Relaxed structures from a DFT study of Sn(NMe2)4 adsorbed on fluorinated monoclinic HfO2(-111), with 18.3 F per nm²

They can include metastable forms and reference structures, such as a clean host or a free molecule. Learned potentials proposed many of the starting structures, and made any amorphous part.

A slab (C8F48H24Hf36N4O48Sn), relaxed in r2SCAN+rVV10 with the first 48 atoms held:
169
Lattice="11.8704 0 0 -4.9449 11.0328 0 0 0 35" pbc="T T F"
F 9.338 1.95 5.002
F 3.736 5.632 5
F -1.868 9.308 5
F 0.893 5.012 5.549
F 6.496 1.331 5.55
F 7.156 8.689 5.55
F 2.478 2.905 5.79
F 8.741 6.584 5.793
F 3.136 10.257 5.793
F -0.059 2.375 5.91
F 6.208 6.051 5.912
F 0.603 9.726 5.913
F 7.902 3.656 6.112
F 2.297 7.333 6.113
F -3.308 11.009 6.113
F 10.588 0.273 6.436
F 4.982 3.952 6.436
F -0.624 7.63 6.437
O 4.238 0.622 6.831
Hf 9.644 2.478 6.787
O -1.368 4.301 6.831
Hf 4.039 6.155 6.787
O 4.898 7.978 6.832
Hf -1.566 9.832 6.787
Hf 6.326 0.195 7.047
Hf 0.721 3.875 7.045
Hf 6.986 7.552 7.046
Hf 3.796 2.488 7.232
Hf -1.809 6.166 7.234
Hf 4.457 9.844 7.234
F 8.348 0.873 7.5
F 2.743 4.551 7.499
F -2.862 8.229 7.502
Hf 0.484 0.349 7.714
Hf 6.749 4.027 7.713
Hf 1.143 7.705 7.713
F 1.806 2.053 7.871
O 5.873 2.157 7.941
F 8.072 5.729 7.873
O 0.267 5.835 7.941
F 2.467 9.407 7.875
O 6.533 9.512 7.942
O -0.677 2.062 8.205
O 5.588 5.74 8.205
O -0.017 9.419 8.206
O 8.494 3.226 8.455
O 2.889 6.904 8.455
O -2.716 10.583 8.455
O 3.786 2.919 9.188
O -1.793 6.536 9.177
O 4.48 10.286 9.15
O 6.551 0.213 9.465
O 0.979 3.848 9.51
O 7.285 7.573 9.462
O 0.23 0.234 9.774
O 6.468 3.944 9.82
O 0.865 7.605 9.821
Hf 5.442 2.007 10.127
Hf -0.076 5.62 10.1
Hf 6.168 9.315 10.07
O 4.872 7.774 10.178
O 4.175 0.433 10.326
Hf -0.337 2.225 10.294
Hf 5.971 6.003 10.284
Hf 0.358 9.678 10.328
O 9.559 1.692 10.493
Hf 8.506 3.507 10.528
O -1.352 4.037 10.482
O 4.037 5.371 10.534
Hf 2.929 7.156 10.505
Hf -2.698 10.836 10.524
Hf 8.304 0.116 10.645
O -1.586 9.059 10.566
Hf -2.855 7.47 10.696
Hf 2.754 3.808 10.781
O 8.03 5.579 10.966
O 2.405 9.234 10.964
O 1.753 1.889 11.058
O 7.173 1.914 11.32
O 1.672 5.587 11.339
O -3.984 9.283 11.361
O -1.149 6.538 11.596
O 5.079 10.159 11.578
O 4.427 2.901 11.725
O -0.353 1.293 12.236
O 6.014 6.329 12.337
O 0.493 10.069 12.385
O 3.395 7.521 12.517
O 8.501 3.719 12.583
O -2.43 10.992 12.712
O 8.067 0.049 12.784
O -3.178 7.282 12.827
O 2.238 3.574 12.938
F 0.874 7.465 12.934
Hf 1.368 1.673 13.125
Hf 7.699 5.474 13.114
Hf 2.254 9.167 13.087
F -0.034 4.926 13.257
Hf 5.277 10.974 13.362
Hf 7.62 2.03 13.488
F 6.271 3.769 13.472
F 6.302 8.745 13.516
F 5.466 1.403 13.588
Hf -1.13 6.779 13.551
Hf -3.407 9.184 13.67
O 9.612 1.772 13.793
Hf 4.241 3.329 13.776
O 3.947 5.292 13.823
Hf 1.871 5.617 13.775
O -1.371 8.727 13.847
Hf 4.858 7.127 13.991
Hf -0.625 10.647 14.148
F -4.595 10.898 14.11
F 4.072 9.318 14.205
F 3.097 1.698 14.44
F -2.48 5.561 14.444
F 0.144 2.327 14.721
F 6.588 6.008 14.719
F 1.125 9.542 14.729
F 2.665 7.274 14.773
F 0.235 6.494 15.038
F -2.46 10.418 15.142
F 7.479 0.997 15.165
F 8.306 3.303 15.153
F 1.94 4.514 15.344
F 8.092 8.252 15.297
F 10.218 0.183 15.556
F 4.898 3.235 15.579
Hf 10.057 2.26 15.735
F 4.761 0.218 15.901
F 5.003 7.539 15.851
F -1.349 3.972 16.497
H 1.692 2.222 16.652
H 0.88 0.039 16.762
H 6.832 2.588 17.106
H 7.5 0.354 17.257
H 0.787 3.591 17.296
N -0.2 1.708 17.455
C 1.031 2.544 17.457
H 7.918 3.918 17.518
C 0.228 0.299 17.599
N 8.791 1.98 17.631
H 6.307 10.65 17.58
C 7.632 2.9 17.778
H 4.172 10.907 17.776
C 8.32 0.6 17.932
H -0.828 5.777 18.242
H 1.577 2.425 18.399
H 9.34 5.343 18.403
H 0.799 0.153 18.523
H 7.258 2.875 18.807
H 7.968 0.532 18.966
Sn 10.387 2.429 18.97
C -1.605 5.481 18.957
N -1.258 4.285 19.716
H -1.753 6.303 19.666
H 5.686 10.452 19.679
H 0.823 4.772 19.845
C -0.027 4.476 20.476
N 10.353 1.287 20.62
C 5.412 10.871 20.644
H 4.427 10.467 20.919
H 0.246 3.567 21.016
H -0.182 5.27 21.217
H 6.137 10.505 21.383
H 9.895 2.948 21.827
C 9.961 1.862 21.893
H 8.982 1.482 22.22
H 10.691 1.607 22.674

A slab (C8F48H24Hf36N4O48Sn), relaxed in r2SCAN+rVV10 with the first 48 atoms held:
169
Lattice="11.8704 0 0 -4.9449 11.0328 0 0 0 35" pbc="T T F"
F 9.338 1.95 5.002
F 3.736 5.632 5
F -1.868 9.308 5
F 0.893 5.012 5.549
F 6.496 1.331 5.55
F 7.156 8.689 5.55
F 2.478 2.905 5.79
F 8.741 6.584 5.793
F 3.136 10.257 5.793
F -0.059 2.375 5.91
F 6.208 6.051 5.912
F 0.603 9.726 5.913
F 7.902 3.656 6.112
F 2.297 7.333 6.113
F -3.308 11.009 6.113
F 10.588 0.273 6.436
F 4.982 3.952 6.436
F -0.624 7.63 6.437
O 4.238 0.622 6.831
Hf 9.644 2.478 6.787
O -1.368 4.301 6.831
Hf 4.039 6.155 6.787
O 4.898 7.978 6.832
Hf -1.566 9.832 6.787
Hf 6.326 0.195 7.047
Hf 0.721 3.875 7.045
Hf 6.986 7.552 7.046
Hf 3.796 2.488 7.232
Hf -1.809 6.166 7.234
Hf 4.457 9.844 7.234
F 8.348 0.873 7.5
F 2.743 4.551 7.499
F -2.862 8.229 7.502
Hf 0.484 0.349 7.714
Hf 6.749 4.027 7.713
Hf 1.143 7.705 7.713
F 1.806 2.053 7.871
O 5.873 2.157 7.941
F 8.072 5.729 7.873
O 0.267 5.835 7.941
F 2.467 9.407 7.875
O 6.533 9.512 7.942
O -0.677 2.062 8.205
O 5.588 5.74 8.205
O -0.017 9.419 8.206
O 8.494 3.226 8.455
O 2.889 6.904 8.455
O -2.716 10.583 8.455
O 3.81 2.919 9.15
O -1.789 6.608 9.17
O 4.46 10.293 9.195
O 6.596 0.138 9.483
O 1.027 3.87 9.472
O 7.25 7.593 9.496
O 0.219 0.255 9.817
O 6.468 3.96 9.797
O 0.878 7.605 9.821
Hf 5.548 1.956 10.05
Hf -0.112 5.644 10.097
Hf 6.115 9.363 10.133
O -1.367 4.082 10.184
O 4.841 7.788 10.248
O 4.22 0.409 10.252
Hf -0.279 2.306 10.294
Hf 5.983 6.006 10.293
Hf 0.371 9.665 10.31
Hf 8.536 3.479 10.511
Hf 2.925 7.139 10.499
Hf -2.662 10.838 10.491
O 9.684 1.687 10.604
O 4.035 5.354 10.579
O -1.573 9.041 10.571
Hf 2.753 3.769 10.69
Hf -2.862 7.473 10.707
Hf 8.345 0.155 10.794
O 1.778 1.829 11.029
O 8.01 5.561 10.96
O 7.292 1.927 11.125
O 2.391 9.183 11.064
O 1.635 5.536 11.354
O -3.97 9.292 11.356
O 4.434 2.809 11.565
O -1.172 6.518 11.642
O 5.051 10.218 11.722
O 6.083 6.415 12.338
O -0.177 2.615 12.373
O 0.394 9.986 12.438
O 9.123 3.959 12.502
O 3.284 7.293 12.595
O -2.251 11.031 12.605
F 6.409 3.92 12.781
O 2.472 3.564 12.9
O -3.201 7.35 12.87
F 0.094 0.108 13.031
F 0.793 7.38 12.984
O 2.94 10.951 12.978
Hf 7.798 5.436 13.083
Hf 2.154 9.053 13.133
F 5.782 1.486 13.235
Hf 1.524 1.728 13.152
Hf 4.562 3.304 13.456
F -0.042 5.036 13.479
F 6.22 8.737 13.484
Hf 2.065 5.592 13.598
Hf -1.19 7.023 13.62
Hf -3.614 9.358 13.567
Hf 4.986 10.733 13.736
O 9.506 1.645 13.948
Hf -1.388 3.384 13.913
O 4.109 5.187 13.922
Hf 4.944 7.024 13.99
O -1.609 8.941 14.013
Hf -0.666 10.677 14.071
F 3.972 8.989 14.266
F 3.5 1.721 14.354
F -2.376 5.56 14.428
Hf 7.489 1.653 14.617
F 0.423 2.306 14.723
F 8.054 3.588 14.691
F 6.684 5.935 14.699
F 0.892 9.275 14.732
F 2.515 7.137 14.841
F -3.1 11.012 14.76
F 5.692 2.963 15.119
F 1.802 4.628 15.231
F 8.003 8.449 15.239
F 5.917 0.475 15.258
F -0.234 6.81 15.285
F 6.098 10.547 15.304
F 3.453 11.029 15.37
F -1.416 3.631 15.821
F 5.022 7.319 15.874
N -0.931 10.671 16.583
H -0.39 8.61 16.724
H 1.712 8.583 16.712
H -2.129 8.943 16.745
H 2.966 1.493 16.775
H 1.954 0.045 16.894
N 7.439 1.873 16.901
H 6.428 3.767 16.92
C -1.152 9.292 17.091
C 2.921 0.47 17.153
H 9.54 1.963 17.174
H 8.171 3.827 17.188
H 3.37 8.917 17.227
H 8.855 0.345 17.43
C 7.258 3.266 17.402
Sn 5.838 0.432 17.578
C 8.689 1.405 17.576
C 2.34 8.767 17.578
H 4.688 3.238 18.114
H 2.995 0.501 18.242
H 2.331 7.856 18.188
H -1.15 9.268 18.186
N 1.848 9.883 18.376
H 7.102 3.248 18.482
H 8.62 1.618 18.647
H 3.357 2.61 19.087
C 4.449 2.738 19.052
N 5.155 1.476 19.189
H 3.737 10.134 19.328
C 2.665 10.085 19.562
H 4.726 3.417 19.87
H 2.391 11.001 20.088
H 3.571 0.61 20.327
C 4.667 0.723 20.332
H 2.519 9.242 20.251
H 0.162 10.758 20.369
H 4.932 1.245 21.262

A slab (C8F48H24Hf36N4O48Sn), relaxed in r2SCAN+rVV10 with the first 48 atoms held:
169
Lattice="11.8704 0 0 -4.9449 11.0328 0 0 0 35" pbc="T T F"
F 9.338 1.95 5.002
F 3.736 5.632 5
F -1.868 9.308 5
F 0.893 5.012 5.549
F 6.496 1.331 5.55
F 7.156 8.689 5.55
F 2.478 2.905 5.79
F 8.741 6.584 5.793
F 3.136 10.257 5.793
F -0.059 2.375 5.91
F 6.208 6.051 5.912
F 0.603 9.726 5.913
F 7.902 3.656 6.112
F 2.297 7.333 6.113
F -3.308 11.009 6.113
F 10.588 0.273 6.436
F 4.982 3.952 6.436
F -0.624 7.63 6.437
O 4.238 0.622 6.831
Hf 9.644 2.478 6.787
O -1.368 4.301 6.831
Hf 4.039 6.155 6.787
O 4.898 7.978 6.832
Hf -1.566 9.832 6.787
Hf 6.326 0.195 7.047
Hf 0.721 3.875 7.045
Hf 6.986 7.552 7.046
Hf 3.796 2.488 7.232
Hf -1.809 6.166 7.234
Hf 4.457 9.844 7.234
F 8.348 0.873 7.5
F 2.743 4.551 7.499
F -2.862 8.229 7.502
Hf 0.484 0.349 7.714
Hf 6.749 4.027 7.713
Hf 1.143 7.705 7.713
F 1.806 2.053 7.871
O 5.873 2.157 7.941
F 8.072 5.729 7.873
O 0.267 5.835 7.941
F 2.467 9.407 7.875
O 6.533 9.512 7.942
O -0.677 2.062 8.205
O 5.588 5.74 8.205
O -0.017 9.419 8.206
O 8.494 3.226 8.455
O 2.889 6.904 8.455
O -2.716 10.583 8.455
O 3.789 2.91 9.201
O -1.78 6.583 9.166
O 4.481 10.294 9.15
O 6.578 0.22 9.465
O 1.006 3.862 9.509
O 7.272 7.567 9.454
O 0.21 0.257 9.806
O 6.479 3.936 9.824
O 0.866 7.597 9.818
Hf 5.474 2.003 10.122
Hf -0.077 5.645 10.113
Hf 6.155 9.316 10.068
Hf -0.277 2.301 10.246
O 4.871 7.763 10.185
O 4.196 0.436 10.304
O -1.382 4.09 10.311
Hf 5.968 5.992 10.287
Hf 0.363 9.673 10.283
Hf 8.535 3.502 10.531
Hf 2.933 7.132 10.514
Hf -2.689 10.869 10.531
O 9.635 1.692 10.571
O 4.034 5.348 10.552
O -1.582 9.061 10.558
Hf 8.335 0.117 10.667
Hf -2.853 7.48 10.679
Hf 2.747 3.768 10.823
O 2.394 9.217 10.949
O 8.025 5.577 10.97
O 1.735 1.836 11.08
O 7.217 1.897 11.34
O -3.992 9.263 11.331
O 1.667 5.566 11.351
O -1.172 6.545 11.622
O 5.061 10.153 11.592
O 4.464 2.887 11.733
F -0.253 2.559 12.292
O 0.453 9.995 12.342
O 5.999 6.294 12.358
O 3.448 7.566 12.525
O 8.581 3.722 12.591
O -2.333 10.933 12.674
O -3.21 7.318 12.821
O 3.045 10.985 12.805
F 0.047 0.062 12.949
O 2.287 3.566 13.024
F 0.828 7.434 12.96
Hf 7.729 5.476 13.103
Hf 2.164 9.088 13.077
F -0.103 4.981 13.311
Hf 1.338 1.708 13.382
Hf 7.751 2.013 13.529
F 6.361 3.753 13.528
Hf -3.524 9.291 13.545
Hf 4.996 10.658 13.525
F 5.566 1.371 13.598
Hf -1.188 6.865 13.585
F 6.175 8.789 13.611
O 9.717 1.549 13.75
Hf 4.322 3.311 13.758
O 3.912 5.246 13.902
Hf 1.778 5.506 13.911
Hf 4.818 7.021 14.021
O -1.512 8.827 13.96
Hf -0.654 10.672 13.977
F 3.225 1.651 14.365
F 3.834 9.24 14.436
F -2.5 5.607 14.467
F 6.615 6.016 14.719
F 1.088 9.629 14.707
O 0.245 2.274 14.825
F 2.581 7.194 14.764
F -3.421 10.935 14.819
F 8.552 3.174 15.13
F 0.14 6.537 15.091
F 7.517 0.932 15.159
F 8.051 8.409 15.226
F 1.861 4.525 15.521
F 5.576 11 15.509
F 4.93 3.154 15.576
Hf 10.37 2.119 15.737
F 4.944 7.453 15.875
F -0.764 10.865 15.87
F -1.293 3.772 16.729
H 1.916 1.849 16.805
H -3.993 10.769 16.98
H 7.072 2.424 17.058
H 7.583 0.145 17.177
H 1.064 3.314 17.298
N -0.03 1.513 17.546
N 8.967 1.666 17.633
C 1.241 2.273 17.551
H 8.204 3.651 17.648
H 4.232 10.579 17.624
C 0.3 0.087 17.779
C 8.426 0.303 17.848
C 7.848 2.631 17.795
H 6.331 10.5 17.775
H 1.735 2.201 18.527
H -1.448 5.636 18.484
H 0.144 4.889 18.615
H -4.128 10.991 18.736
H 7.404 2.541 18.794
H 8.078 0.174 18.878
Sn 10.496 2.174 19.021
C -0.747 5.159 19.178
H 5.109 10.187 19.673
N -1.312 4.003 19.86
H -0.458 5.897 19.937
H 8.594 4.836 20.033
N 10.473 0.982 20.643
C 9.379 4.36 20.638
C 5.377 10.575 20.652
H 6.306 10.077 20.965
H 8.949 3.481 21.125
H -2.205 5.069 21.425
H 4.589 10.272 21.356
C 10.872 1.498 21.939
H -0.797 2.567 21.887
H -0.088 0.998 22.299
H 10.086 1.327 22.688

A slab (C8F48H24Hf36N4O48Sn), relaxed in r2SCAN+rVV10 with the first 48 atoms held:
169
Lattice="11.8704 0 0 -4.9449 11.0328 0 0 0 35" pbc="T T F"
F 9.338 1.95 5.002
F 3.736 5.632 5
F -1.868 9.308 5
F 0.893 5.012 5.549
F 6.496 1.331 5.55
F 7.156 8.689 5.55
F 2.478 2.905 5.79
F 8.741 6.584 5.793
F 3.136 10.257 5.793
F -0.059 2.375 5.91
F 6.208 6.051 5.912
F 0.603 9.726 5.913
F 7.902 3.656 6.112
F 2.297 7.333 6.113
F -3.308 11.009 6.113
F 10.588 0.273 6.436
F 4.982 3.952 6.436
F -0.624 7.63 6.437
O 4.238 0.622 6.831
Hf 9.644 2.478 6.787
O -1.368 4.301 6.831
Hf 4.039 6.155 6.787
O 4.898 7.978 6.832
Hf -1.566 9.832 6.787
Hf 6.326 0.195 7.047
Hf 0.721 3.875 7.045
Hf 6.986 7.552 7.046
Hf 3.796 2.488 7.232
Hf -1.809 6.166 7.234
Hf 4.457 9.844 7.234
F 8.348 0.873 7.5
F 2.743 4.551 7.499
F -2.862 8.229 7.502
Hf 0.484 0.349 7.714
Hf 6.749 4.027 7.713
Hf 1.143 7.705 7.713
F 1.806 2.053 7.871
O 5.873 2.157 7.941
F 8.072 5.729 7.873
O 0.267 5.835 7.941
F 2.467 9.407 7.875
O 6.533 9.512 7.942
O -0.677 2.062 8.205
O 5.588 5.74 8.205
O -0.017 9.419 8.206
O 8.494 3.226 8.455
O 2.889 6.904 8.455
O -2.716 10.583 8.455
O 3.791 2.923 9.183
O -1.797 6.539 9.177
O 4.481 10.282 9.154
O 6.558 0.213 9.469
O 0.975 3.848 9.498
O 7.286 7.568 9.471
O 0.226 0.235 9.783
O 6.473 3.948 9.818
O 0.866 7.611 9.819
Hf 5.44 2.003 10.118
Hf -0.075 5.621 10.097
Hf 6.166 9.317 10.085
O 4.871 7.776 10.188
O 4.173 0.43 10.308
Hf -0.328 2.231 10.3
Hf 5.975 6.004 10.287
Hf 0.359 9.679 10.321
O 9.561 1.694 10.492
Hf 8.515 3.51 10.515
O -1.352 4.041 10.475
O 4.047 5.366 10.545
Hf 2.928 7.147 10.501
Hf -2.699 10.838 10.529
Hf 8.319 0.115 10.646
O -1.583 9.057 10.565
Hf -2.851 7.472 10.704
Hf 2.751 3.805 10.774
O 1.742 1.896 11.042
O 8.038 5.565 10.984
O 2.415 9.232 10.966
O 7.18 1.926 11.309
O 1.67 5.586 11.308
O -3.981 9.276 11.362
O -1.146 6.538 11.598
O 5.094 10.189 11.596
O 4.425 2.867 11.713
O -0.393 1.371 12.283
O 6.037 6.362 12.335
O 0.498 10.087 12.374
O 3.37 7.479 12.52
O 8.545 3.684 12.6
O -2.428 10.967 12.703
O 8.079 0.08 12.792
O -3.168 7.275 12.845
O 2.285 3.606 12.931
F 0.876 7.472 12.941
Hf 1.392 1.702 13.145
Hf 7.715 5.467 13.116
Hf 2.26 9.159 13.068
F 6.263 3.808 13.328
F 0.002 4.952 13.252
Hf 10.257 0.014 13.387
Hf 7.623 2.047 13.43
F 6.325 8.754 13.519
F 5.564 1.411 13.621
Hf -1.123 6.771 13.557
Hf -3.404 9.188 13.679
Hf 4.275 3.352 13.753
O 3.977 5.31 13.849
Hf 1.898 5.629 13.799
O -1.361 8.724 13.853
Hf 4.877 7.146 13.976
O 9.545 1.744 14.068
F 4.074 9.286 14.13
Hf -0.629 10.648 14.124
F -4.593 10.911 14.119
F 3.199 1.665 14.366
F -2.467 5.517 14.446
F 0.463 2.393 14.698
F 6.596 6.006 14.71
F 1.137 9.541 14.709
F 2.678 7.295 14.796
F 0.234 6.504 15.053
F -2.454 10.427 15.137
F 7.931 3.192 15.203
F 7.493 0.834 15.261
F 8.101 8.265 15.316
F 1.977 4.568 15.386
F 4.963 3.228 15.535
F 5.176 10.944 15.565
F 5.044 7.597 15.839
F 4.778 0.188 15.893
Hf 9.167 1.692 16.131
H 1.035 1.09 16.399
H 2.284 9.872 16.818
H 0.473 3.256 16.895
H 4.012 9.512 16.853
H 6.992 10.73 16.892
C 0.415 0.682 17.191
N -0.722 1.611 17.44
C 3.19 9.934 17.423
H 6.333 0.858 17.579
F 8.913 2.973 17.579
C -0.131 2.943 17.749
N 8.374 0.329 17.756
H -0.909 3.68 17.925
H 5.682 8.926 17.907
H 1.036 0.583 18.089
C 7.114 0.869 18.344
H 3.043 9.348 18.334
H 0.525 2.889 18.625
H 7.319 8.973 18.565
H 7.257 1.888 18.696
C 6.254 8.938 18.833
Sn 10.036 0.726 19.038
H 6.79 0.234 19.175
H 6.069 7.985 19.341
N 5.871 10.037 19.712
H 10.008 3.725 19.901
H 8.323 3.465 20.357
C 9.363 3.235 20.625
N 9.634 1.807 20.688
H -4.102 10.127 20.675
C 6.695 10.085 20.911
H 7.726 1.305 21.512
H 6.525 9.183 21.512
H 6.447 10.954 21.523
H 9.562 3.671 21.611
H 8.982 0.06 21.678
C 8.8 1.137 21.678
H 9.045 1.518 22.677

A slab (F48Hf36O48), relaxed in r2SCAN+rVV10 with the first 48 atoms held:
132
Lattice="11.8704 0 0 -4.9449 11.0328 0 0 0 28" pbc="T T F"
F 9.338 1.95 5.002
F 3.736 5.632 5
F -1.868 9.308 5
F 6.496 1.331 5.55
F 0.893 5.012 5.549
F 7.156 8.689 5.55
F 2.478 2.905 5.79
F 8.741 6.584 5.793
F 3.136 10.257 5.793
F -0.059 2.375 5.91
F 6.208 6.051 5.912
F 0.603 9.726 5.913
F 7.902 3.656 6.112
F 2.297 7.333 6.113
F -3.308 11.009 6.113
F 10.588 0.273 6.436
F 4.982 3.952 6.436
F -0.624 7.63 6.437
O 4.238 0.622 6.831
Hf 9.644 2.478 6.787
O -1.368 4.301 6.831
Hf 4.039 6.155 6.787
O 4.898 7.978 6.832
Hf -1.566 9.832 6.787
Hf 6.326 0.195 7.047
Hf 0.721 3.875 7.045
Hf 6.986 7.552 7.046
Hf 3.796 2.488 7.232
Hf -1.809 6.166 7.234
Hf 4.457 9.844 7.234
F 8.348 0.873 7.5
F 2.743 4.551 7.499
F -2.862 8.229 7.502
Hf 0.484 0.349 7.714
Hf 6.749 4.027 7.713
Hf 1.143 7.705 7.713
F 1.806 2.053 7.871
O 5.873 2.157 7.941
F 8.072 5.729 7.873
O 0.267 5.835 7.941
F 2.467 9.407 7.875
O 6.533 9.512 7.942
O -0.677 2.062 8.205
O 5.588 5.74 8.205
O -0.017 9.419 8.206
O 8.494 3.226 8.455
O 2.889 6.904 8.455
O -2.716 10.583 8.455
O 3.783 2.924 9.189
O -1.795 6.532 9.177
O 4.486 10.287 9.153
O 6.551 0.217 9.461
O 0.976 3.841 9.509
O 7.295 7.564 9.466
O 0.223 0.236 9.788
O 6.476 3.95 9.811
O 0.862 7.607 9.817
Hf 5.425 2.005 10.11
Hf -0.063 5.621 10.099
Hf 6.172 9.309 10.08
O 4.878 7.774 10.153
O 4.17 0.432 10.313
Hf -0.326 2.225 10.314
Hf 5.973 6.003 10.278
Hf 0.356 9.677 10.322
O 9.558 1.691 10.498
Hf 8.525 3.51 10.493
O -1.352 4.038 10.477
O 4.051 5.364 10.545
Hf 2.933 7.148 10.506
Hf -2.704 10.839 10.542
Hf 8.31 0.103 10.629
O -1.587 9.056 10.56
Hf -2.841 7.474 10.696
Hf 2.75 3.807 10.798
O 2.404 9.237 10.941
O 8.047 5.551 10.981
O 1.728 1.895 11.066
O 7.182 1.938 11.276
O 1.681 5.586 11.298
O -3.987 9.269 11.357
O -1.139 6.534 11.601
O 5.088 10.185 11.6
O 4.449 2.878 11.728
O -0.426 1.379 12.317
O 6.04 6.357 12.322
O 0.492 10.066 12.372
O 3.464 7.582 12.479
O 8.558 3.664 12.632
O -2.429 10.954 12.697
O 8.037 0.074 12.771
O -3.158 7.275 12.83
O 2.274 3.59 12.961
F 0.897 7.445 12.952
Hf 7.713 5.492 13.09
Hf 2.261 9.146 13.066
Hf 1.383 1.683 13.184
F -0.008 4.922 13.246
Hf 7.624 2.041 13.343
F 6.303 3.804 13.431
Hf 5.34 10.982 13.392
F 6.296 8.782 13.525
Hf -1.115 6.759 13.561
F 5.633 1.399 13.66
Hf -3.382 9.175 13.694
Hf 4.279 3.358 13.778
O 3.948 5.316 13.817
Hf 1.86 5.553 13.909
O -1.338 8.704 13.865
Hf 4.864 7.143 13.981
Hf -0.618 10.64 14.146
F -4.569 10.887 14.097
O 9.419 1.595 14.157
F 4.05 9.381 14.21
F 3.235 1.643 14.33
F 9.391 5.493 14.425
F 0.455 2.319 14.745
F 6.61 6.016 14.69
F 2.668 7.299 14.728
F 1.2 9.613 14.718
F 0.236 6.454 15.066
F -2.439 10.411 15.134
F 8.12 8.205 15.285
F 7.556 2.407 15.441
F 2.011 4.495 15.458
F 4.898 3.287 15.567
F 5.431 11.005 15.706
F 5.006 7.563 15.82
F 4.813 0.24 15.862
Hf 9.3 1.574 16.23
F 10.262 2.936 17.076
F 8.255 0.618 17.454

The free adsorbate (C8H24N4Sn), relaxed in r2SCAN+rVV10:
37
C8H24N4Sn
Sn 0 -0.002 0.01
C -1.674 -0.74 -2.406
N -1.692 -0.131 -1.093
C -2.963 -0.274 -0.418
H -2.399 -0.244 -3.066
H -1.935 -1.811 -2.387
H -0.686 -0.64 -2.859
H -2.937 0.218 0.557
H -3.254 -1.326 -0.258
H -3.762 0.198 -1.005
C -0.362 2.603 1.457
N -0.23 1.173 1.643
C -0.949 0.686 2.801
H 0.211 2.931 0.587
H 0.03 3.139 2.332
H -1.406 2.927 1.317
H -2.021 0.946 2.783
H -0.867 -0.4 2.873
H -0.53 1.118 3.72
C 2.742 0.624 -1.054
N 1.327 0.715 -1.339
C 0.989 1.842 -2.182
H 3.138 1.511 -0.532
H 2.952 -0.251 -0.434
H 3.313 0.513 -1.986
H 1.317 2.808 -1.763
H -0.09 1.891 -2.339
H 1.467 1.74 -3.166
C 0.588 -2.945 -0.024
N 0.594 -1.764 0.813
C 1.629 -1.796 1.826
H -0.218 -2.89 -0.759
H 0.418 -3.843 0.585
H 1.534 -3.095 -0.569
H 1.634 -0.866 2.398
H 2.638 -1.943 1.407
H 1.449 -2.622 2.528
